Relaxed structures: CdSe/ZnSe0.1875Te0.8125 on ZnTe(001)

Each layer is strained to the substrate's lattice, and an alloy is one quasirandom cell.

A superlattice of the two layers (Cd24Se29Te19Zn24), relaxed in r2SCAN:
96
Lattice="8.6083 0 0 0 8.6083 0 0 0 36.1879" pbc="T T T"
Cd 8.604 0.086 0.74
Cd 0.022 4.215 0.703
Cd 4.309 0.01 0.839
Cd 4.282 4.29 0.798
Se 2.123 0.017 2.328
Se 6.486 0.017 2.332
Se 2.123 4.281 2.323
Se 6.484 4.282 2.279
Cd 6.477 6.439 3.834
Cd 2.131 6.452 3.845
Cd 2.148 2.15 3.89
Cd 6.461 2.165 3.877
Se 4.308 2.153 5.41
Se 8.605 2.153 5.424
Se 4.307 6.45 5.364
Se 8.605 6.45 5.406
Cd 4.304 4.315 6.937
Cd 4.305 8.592 6.932
Cd 0 4.307 6.956
Cd 8.607 8.601 6.95
Se 2.157 4.305 8.487
Se 6.451 4.304 8.485
Se 2.157 8.604 8.485
Se 6.451 8.603 8.483
Cd 6.455 2.149 10.023
Cd 2.152 2.151 10.029
Cd 2.152 6.453 10.032
Cd 6.455 6.454 10.027
Se 4.307 2.154 11.568
Se 8.605 2.154 11.572
Se 4.307 6.45 11.569
Se 8.605 6.45 11.569
Cd 4.318 4.302 13.117
Cd 8.595 4.305 13.123
Cd 4.307 8.605 13.102
Cd 8.605 8.603 13.108
Se 2.156 4.311 14.642
Se 2.155 8.601 14.639
Se 6.452 4.31 14.692
Se 6.452 8.6 14.65
Cd 6.455 2.13 16.207
Cd 2.152 2.153 16.166
Cd 2.171 6.456 16.192
Cd 6.439 6.477 16.232
Se 0.019 2.142 17.732
Se 4.283 2.132 17.743
Se 0.02 6.48 17.74
Se 4.285 6.475 17.798
Zn 0.088 0.009 19.041
Zn 0.004 4.312 18.976
Zn 4.296 4.277 19.016
Zn 4.215 0.028 19.09
Se 2.129 0.025 20.463
Te 6.477 0.02 20.475
Te 2.131 4.29 20.492
Te 6.474 4.286 20.509
Zn 2.146 6.566 21.849
Zn 2.054 2.058 21.931
Zn 6.567 2.132 22.04
Zn 6.459 6.475 21.964
Se 0.041 2.114 23.419
Te 4.274 2.119 23.393
Te 0.036 6.492 23.418
Te 4.267 6.495 23.411
Zn 0.027 4.213 24.787
Zn 0.086 0.088 24.894
Zn 4.28 4.295 24.859
Zn 4.212 0.018 24.962
Se 2.136 0.016 26.335
Te 6.469 0.018 26.343
Te 6.472 4.29 26.335
Te 2.136 4.291 26.354
Zn 2.152 2.047 27.765
Zn 2.148 6.563 27.752
Zn 6.457 2.144 27.875
Zn 6.462 6.469 27.851
Te 0.037 2.121 29.329
Te 4.268 2.116 29.329
Te 0.036 6.498 29.322
Te 4.271 6.49 29.336
Zn 0.032 4.313 30.778
Zn 4.274 4.287 30.808
Zn 0.092 0.004 30.896
Zn 4.214 0.018 30.918
Se 2.137 0.023 32.322
Te 6.472 0.016 32.318
Te 2.137 4.29 32.333
Te 6.473 4.284 32.28
Zn 2.153 6.565 33.7
Zn 2.05 2.054 33.793
Zn 6.456 6.449 33.774
Zn 6.565 2.153 33.855
Se 0.018 2.132 35.218
Te 4.292 2.132 35.224
Te 0.019 6.471 35.236
Te 4.285 6.473 35.241
